Relaxed crystal structures

TaPtTe5 (Cmcm), relaxed in r2SCAN+rVV10:
{"group": "Cmcm", "cell": {"a": 3.746, "b": 13.607, "c": 15.502}, "sites": [["Pt", "4a", 0, 0, 0], ["Ta", "4c", 0, 0.4898, 0.25], ["Te", "4c", 0, 0.8334, 0.25], ["Te", "8f", 0, 0.1, 0.1483], ["Te", "8f", 0, 0.3918, 0.0806]]}

Zr2TaTe6 (C2/m), relaxed in r2SCAN+D4:
{"group": "C2/m", "cell": {"a": 15.331, "b": 3.891, "c": 9.604, "beta": 109.27}, "sites": [["Zr", "4i", 0.3342, 0, 0.6685], ["Ta", "2a", 0, 0, 0], ["Te", "4i", 0.0214, 0, 0.3023], ["Te", "4i", 0.3098, 0, 0.3557], ["Te", "4i", 0.3633, 0, 0.9813]]}

ZrSiTe (P4/nmm), relaxed in r2SCAN+D4:
{"group": "P4/nmm", "origin": 2, "cell": {"a": 3.679, "c": 10.015}, "sites": [["Zr", "2c", 0.25, 0.25, 0.2125], ["Si", "2a", 0.75, 0.25, 0], ["Te", "2c", 0.25, 0.25, 0.6523]]}

BiZr4Te3 (Pmmn), relaxed in r2SCAN+D4:
{"group": "Pmmn", "origin": 2, "cell": {"a": 5.368, "b": 10.732, "c": 7.259}, "sites": [["Bi", "2a", 0.25, 0.25, 0.189], ["Zr", "2a", 0.25, 0.25, 0.6257], ["Zr", "2b", 0.25, 0.75, 0.6218], ["Zr", "4e", 0.25, 0.5005, 0.3742], ["Te", "2b", 0.25, 0.75, 0.2036], ["Te", "4e", 0.25, 0.5006, 0.7923]]}

BiZr4Te3 (P-6m2), relaxed in r2SCAN+D4:
{"group": "P-6m2", "cell": {"a": 3.79, "c": 15.725}, "sites": [["Bi", "1c", "1/3", "2/3", 0], ["Zr", "2g", 0, 0, 0.1283], ["Zr", "2g", 0, 0, 0.376], ["Te", "2i", "2/3", "1/3", 0.2522], ["Te", "1d", "1/3", "2/3", 0.5]]}

ZrTe (P4/nmm), relaxed in r2SCAN+D4:
{"group": "P4/nmm", "origin": 2, "cell": {"a": 3.79, "c": 7.148}, "sites": [["Zr", "2c", 0.25, 0.25, 0.6273], ["Te", "2c", 0.25, 0.25, 0.2022]]}
